Relaxed structures from a DFT study of an adlayer of OH on Si-terminated tetragonal MoSi2(112)

They can include metastable forms and reference structures, such as a clean host or a free molecule. Learned potentials proposed many of the starting structures, and made any amorphous part.

A slab (H25Mo24O25Si60), relaxed in rev-vdW-DF2 with the first 48 atoms held:
134
Lattice="12.8556 0 0 -3.222 9.6417 0 0 0 25" pbc="T T F"
Si 3.178 3.18 6
Si 9.606 3.18 6
Si -0.039 6.394 6
Si 6.389 6.394 6
Si 3.172 9.608 6
Si 9.6 9.608 6
Si 5.609 2.397 6.673
Si 12.036 2.397 6.673
Si 2.392 5.611 6.673
Si 8.82 5.611 6.673
Si -0.825 8.825 6.673
Si 5.603 8.825 6.673
Mo 1.581 1.583 7.321
Mo 8.009 1.583 7.321
Mo 4.793 4.797 7.321
Mo 11.22 4.797 7.321
Mo 1.576 8.011 7.321
Mo 8.004 8.011 7.321
Si 3.982 0.769 7.968
Si 10.41 0.769 7.968
Si 0.765 3.983 7.968
Si 7.193 3.983 7.968
Si 3.977 7.197 7.968
Si 10.404 7.197 7.968
Si 3.196 3.199 8.641
Si 9.624 3.199 8.641
Si -0.02 6.413 8.641
Si 6.407 6.413 8.641
Si 3.191 9.627 8.641
Si 9.619 9.627 8.641
Mo 5.597 2.385 9.289
Mo 12.024 2.385 9.289
Mo 2.38 5.599 9.289
Mo 8.808 5.599 9.289
Mo -0.836 8.813 9.289
Mo 5.591 8.813 9.289
Si 1.57 1.571 9.937
Si 7.997 1.571 9.937
Si 4.781 4.785 9.937
Si 11.209 4.785 9.937
Si 1.564 7.999 9.937
Si 7.992 7.999 9.937
Si 4 0.787 10.609
Si 10.428 0.787 10.609
Si 0.784 4.001 10.609
Si 7.212 4.001 10.609
Si 3.995 7.215 10.609
Si 10.423 7.215 10.609
Mo 9.593 3.183 11.229
Mo -0.044 6.377 11.237
Mo 6.376 6.387 11.233
Mo 3.153 9.613 11.249
Mo 3.178 3.165 11.275
Mo 9.616 9.607 11.269
Si 5.594 2.371 12.037
Si 11.963 2.391 12
Si 2.343 5.558 12.012
Si 8.774 5.568 12.023
Si -0.823 8.739 11.991
Si 5.544 8.784 11.991
Si 8.005 1.594 12.438
Si 11.21 4.793 12.447
Si 1.574 7.989 12.44
Si 1.567 1.549 12.451
Si 4.79 4.806 12.454
Si 7.944 7.983 12.527
Mo 10.401 0.802 13.129
Mo 4.02 0.783 13.22
Mo 0.805 3.981 13.229
Mo 3.977 7.237 13.178
Mo 10.444 7.21 13.202
Mo 7.232 4.052 13.261
Si 9.36 9.389 13.775
Si 2.787 2.704 14.121
Si 6.014 6.016 14.112
Si 9.142 2.783 14.163
Si 2.772 9.138 14.169
Si -0.534 5.805 14.292
O 6.929 7.345 14.709
O 10.544 3.541 14.836
Si -1.028 8.283 14.934
Si 5.518 8.268 14.915
O 9.56 0.074 15.021
Si 5.375 1.862 14.981
Si 11.556 1.956 15.032
Si 2.153 5.031 15.016
O 6.84 0.84 15.079
O 6.273 3.277 15.13
O 3.08 6.431 15.051
O 9.489 6.631 15.111
O 0.376 7.168 15.104
O -0.127 9.631 15.129
O 0.039 3.005 15.154
O 3.585 3.974 15.186
O 0.011 0.419 15.373
H 9.083 0.814 15.512
H 5.805 4.102 15.547
H 2.622 7.247 15.524
H 2.461 1.008 15.611
Si 8.362 5.494 15.61
H -0.32 3.825 15.661
H 10.249 3.955 15.733
O 2.229 2.067 15.793
H 1.244 2.257 15.819
O 8.696 2.302 15.845
O 5.464 5.526 15.753
H 4.512 5.76 15.813
O 2.319 8.602 15.841
H 10.022 7.023 15.865
H 1.377 8.866 15.947
H 7.07 0.507 15.98
H 7.763 2.574 15.973
O -0.778 5.23 15.972
H 0.542 6.927 16.045
H 3.729 3.606 16.093
H 9.211 9.475 16.104
H -1.647 5.312 16.429
O -1.585 7.92 16.518
O 5.045 8.322 16.541
O 4.889 1.88 16.596
O 1.752 5.034 16.645
O 11.144 1.763 16.662
O 9.565 4.767 16.712
H 4.137 1.312 16.829
H 10.212 2.033 16.808
H 0.797 4.955 16.84
H 6.627 6.183 16.832
H 4.208 7.894 16.782
O 7.598 6.115 16.986
H -2.11 8.574 17.015
H 8.145 7.888 17.252
O 8.634 8.746 17.367
H 9.161 4.399 17.515
H 7.977 9.46 17.504

A slab (H25Mo24O25Si60), relaxed in rev-vdW-DF2 with the first 48 atoms held:
134
Lattice="12.8556 0 0 -3.222 9.6417 0 0 0 25" pbc="T T F"
Si 3.178 3.18 6
Si 9.606 3.18 6
Si -0.039 6.394 6
Si 6.389 6.394 6
Si 3.172 9.608 6
Si 9.6 9.608 6
Si 5.609 2.397 6.673
Si 12.036 2.397 6.673
Si 2.392 5.611 6.673
Si 8.82 5.611 6.673
Si -0.825 8.825 6.673
Si 5.603 8.825 6.673
Mo 1.581 1.583 7.321
Mo 8.009 1.583 7.321
Mo 4.793 4.797 7.321
Mo 11.22 4.797 7.321
Mo 1.576 8.011 7.321
Mo 8.004 8.011 7.321
Si 3.982 0.769 7.968
Si 10.41 0.769 7.968
Si 0.765 3.983 7.968
Si 7.193 3.983 7.968
Si 3.977 7.197 7.968
Si 10.404 7.197 7.968
Si 3.196 3.199 8.641
Si 9.624 3.199 8.641
Si -0.02 6.413 8.641
Si 6.407 6.413 8.641
Si 3.191 9.627 8.641
Si 9.619 9.627 8.641
Mo 5.597 2.385 9.289
Mo 12.024 2.385 9.289
Mo 2.38 5.599 9.289
Mo 8.808 5.599 9.289
Mo -0.836 8.813 9.289
Mo 5.591 8.813 9.289
Si 1.57 1.571 9.937
Si 7.997 1.571 9.937
Si 4.781 4.785 9.937
Si 11.209 4.785 9.937
Si 1.564 7.999 9.937
Si 7.992 7.999 9.937
Si 4 0.787 10.609
Si 10.428 0.787 10.609
Si 0.784 4.001 10.609
Si 7.212 4.001 10.609
Si 3.995 7.215 10.609
Si 10.423 7.215 10.609
Mo 9.593 3.182 11.23
Mo -0.044 6.377 11.239
Mo 6.376 6.388 11.233
Mo 3.152 9.614 11.25
Mo 3.177 3.165 11.269
Mo 9.618 9.607 11.27
Si 5.591 2.373 12.038
Si 11.964 2.389 11.999
Si 2.345 5.554 12.013
Si 8.773 5.567 12.021
Si -0.823 8.739 11.99
Si 5.543 8.786 11.991
Si 8.003 1.595 12.439
Si 11.21 4.79 12.446
Si 1.575 7.99 12.44
Si 1.572 1.552 12.451
Si 4.789 4.807 12.453
Si 7.942 7.983 12.526
Mo 10.402 0.802 13.128
Mo 4.019 0.784 13.222
Mo 0.806 3.977 13.232
Mo 3.975 7.242 13.179
Mo 10.442 7.206 13.201
Mo 7.232 4.053 13.261
Si 9.358 9.388 13.773
Si 6.013 6.018 14.112
Si 2.761 2.677 14.171
Si 9.144 2.784 14.16
Si 2.765 9.136 14.183
Si -0.53 5.801 14.288
O 6.926 7.347 14.713
O 10.546 3.54 14.836
Si -1.047 8.257 14.936
Si 5.516 8.27 14.919
O 9.556 0.076 15.017
Si 5.367 1.866 14.989
Si 11.56 1.956 15.032
Si 2.154 5.028 15.01
O 3.081 6.428 15.044
O 6.827 0.842 15.095
O 6.275 3.277 15.129
O 9.481 6.625 15.108
O 0.375 7.18 15.097
O -0.139 9.618 15.128
O 0.041 3.003 15.157
O 3.588 3.978 15.178
O 0.017 0.412 15.371
H 9.079 0.816 15.509
H 5.807 4.101 15.547
H 2.627 7.232 15.531
H 2.534 0.866 15.555
Si 8.359 5.483 15.607
H -0.318 3.821 15.66
H 10.252 3.953 15.733
O 2.249 2.054 15.803
O 8.696 2.302 15.842
O 5.461 5.526 15.752
H 4.511 5.772 15.815
H 1.273 2.238 15.871
H 10.007 7.012 15.865
O 2.337 8.588 15.862
H 7.06 0.514 15.996
H 7.763 2.574 15.966
O -0.775 5.235 15.968
H 0.561 6.939 16.034
H 1.419 8.881 16.038
H 3.743 3.646 16.096
H 9.21 9.469 16.096
H -1.645 5.317 16.424
O -1.589 7.916 16.525
O 5.051 8.316 16.547
O 4.885 1.87 16.605
O 1.756 5.048 16.64
O 11.146 1.756 16.662
O 9.567 4.765 16.71
H 4.014 1.489 16.808
H 10.214 2.026 16.809
H 0.802 4.956 16.837
H 6.622 6.171 16.829
H 4.189 7.934 16.779
O 7.593 6.101 16.984
H -2.133 8.561 17.014
H 8.137 7.877 17.25
O 8.631 8.733 17.364
H 9.164 4.399 17.515
H 7.977 9.45 17.5
